Relaxed surfaces of TaC2Ti2PtBi (P2/m)

Miller indices refer to the conventional cell with roughly a = 5.5 Å, b = 3.2 Å, c = 11.9 Å, beta = 102.5°. A slab's termination, or an adsorbate's site, needn't be the most stable one. Unless it was free, the lattice is the bulk crystal's, which may come from another functional.

A (001) slab (2 Bi, 4 C, 2 Pt, 2 Ta and 4 Ti atoms), relaxed in RPBE:
14
Lattice="3.1744 0 0 0 5.4572 0 0 0 24.7639" pbc="T T F"
Bi 1.587 2.713 7.468
Pt 0 5.418 7.953
Ti 0 1.805 9.987
Ti 1.587 4.561 9.963
C 0 3.63 11.046
C 1.587 0.907 11.054
Ta 0 0 12.382
Ta 1.587 2.729 12.382
C 0 1.827 13.718
C 1.587 4.55 13.71
Ti 1.587 0.896 14.801
Ti 0 3.652 14.777
Pt 0 0.039 16.811
Bi 1.587 2.744 17.296

A (001) slab with H added as an adsorbate (4 Bi, 8 C, 1 H, 4 Pt, 4 Ta and 8 Ti atoms), relaxed in RPBE with the first 16 atoms held:
29
Lattice="3.1744 5.4572 0 -3.1744 5.4572 0 0 0 24.7639" pbc="T T F"
Bi -1.587 8.171 6.218
Bi 1.587 8.171 6.218
Pt 0 5.418 6.703
Pt 0 10.875 6.703
Ti 0 1.805 8.737
Ti -1.587 4.561 8.713
Ti 1.587 4.561 8.713
Ti 0 7.262 8.737
C 0 3.63 9.796
C -1.587 6.364 9.804
C 1.587 6.364 9.804
C 0 9.087 9.796
Ta 0 0 11.132
Ta -1.587 2.729 11.132
Ta 1.587 2.729 11.132
Ta 0 5.457 11.132
C 0.01 1.828 12.468
C 1.587 4.546 12.45
C -1.587 4.554 12.477
C -0.01 7.285 12.468
Ti 0.001 3.644 13.522
Ti 1.587 6.358 13.517
Ti -0.001 9.102 13.522
Ti -1.587 6.366 13.566
Pt 0.184 5.498 15.599
Pt 2.991 5.498 15.599
H -1.587 5.627 15.618
Bi 1.587 2.969 16.109
Bi 1.587 8.104 16.059

A (001) slab with H added as an adsorbate (4 Bi, 8 C, 1 H, 4 Pt, 4 Ta and 8 Ti atoms), relaxed in RPBE with the first 16 atoms held:
29
Lattice="3.1744 5.4572 0 -3.1744 5.4572 0 0 0 24.7639" pbc="T T F"
Bi -1.587 8.171 6.218
Bi 1.587 8.171 6.218
Pt 0 5.418 6.703
Pt 0 10.875 6.703
Ti 0 1.805 8.737
Ti -1.587 4.561 8.713
Ti 1.587 4.561 8.713
Ti 0 7.262 8.737
C 0 3.63 9.796
C -1.587 6.364 9.804
C 1.587 6.364 9.804
C 0 9.087 9.796
Ta 0 0 11.132
Ta -1.587 2.729 11.132
Ta 1.587 2.729 11.132
Ta 0 5.457 11.132
C 0.006 1.825 12.471
C -1.587 4.541 12.459
C 1.587 4.559 12.46
C -0.006 7.282 12.471
Ti 0.012 3.644 13.519
Ti -1.587 6.336 13.545
Ti -0.012 9.102 13.519
Ti 1.587 6.356 13.552
Pt 0.191 5.651 15.658
Pt 2.983 5.652 15.658
Bi -1.587 3.483 16.054
Bi -1.587 7.931 16.088
H 1.587 6.142 16.665

A (001) slab with H added as an adsorbate (4 Bi, 8 C, 1 H, 4 Pt, 4 Ta and 8 Ti atoms), relaxed in RPBE with the first 16 atoms held:
29
Lattice="3.1744 5.4572 0 -3.1744 5.4572 0 0 0 24.7639" pbc="T T F"
Bi -1.587 8.171 6.218
Bi 1.587 8.171 6.218
Pt 0 5.418 6.703
Pt 0 10.875 6.703
Ti 0 1.805 8.737
Ti -1.587 4.561 8.713
Ti 1.587 4.561 8.713
Ti 0 7.262 8.737
C 0 3.63 9.796
C -1.587 6.364 9.804
C 1.587 6.364 9.804
C 0 9.087 9.796
Ta 0 0 11.132
Ta -1.587 2.729 11.132
Ta 1.587 2.729 11.132
Ta 0 5.457 11.132
C 0 1.827 12.463
C -1.586 4.549 12.459
C 1.586 4.549 12.459
C 0 7.282 12.47
Ti 0 3.652 13.54
Ti 0 9.122 13.528
Ti -1.599 6.345 13.564
Ti 1.599 6.345 13.564
Pt 0 0.069 15.622
Pt 0 5.477 15.564
Bi -1.59 2.767 16.075
Bi 1.59 2.767 16.075
H 0 0.19 17.254
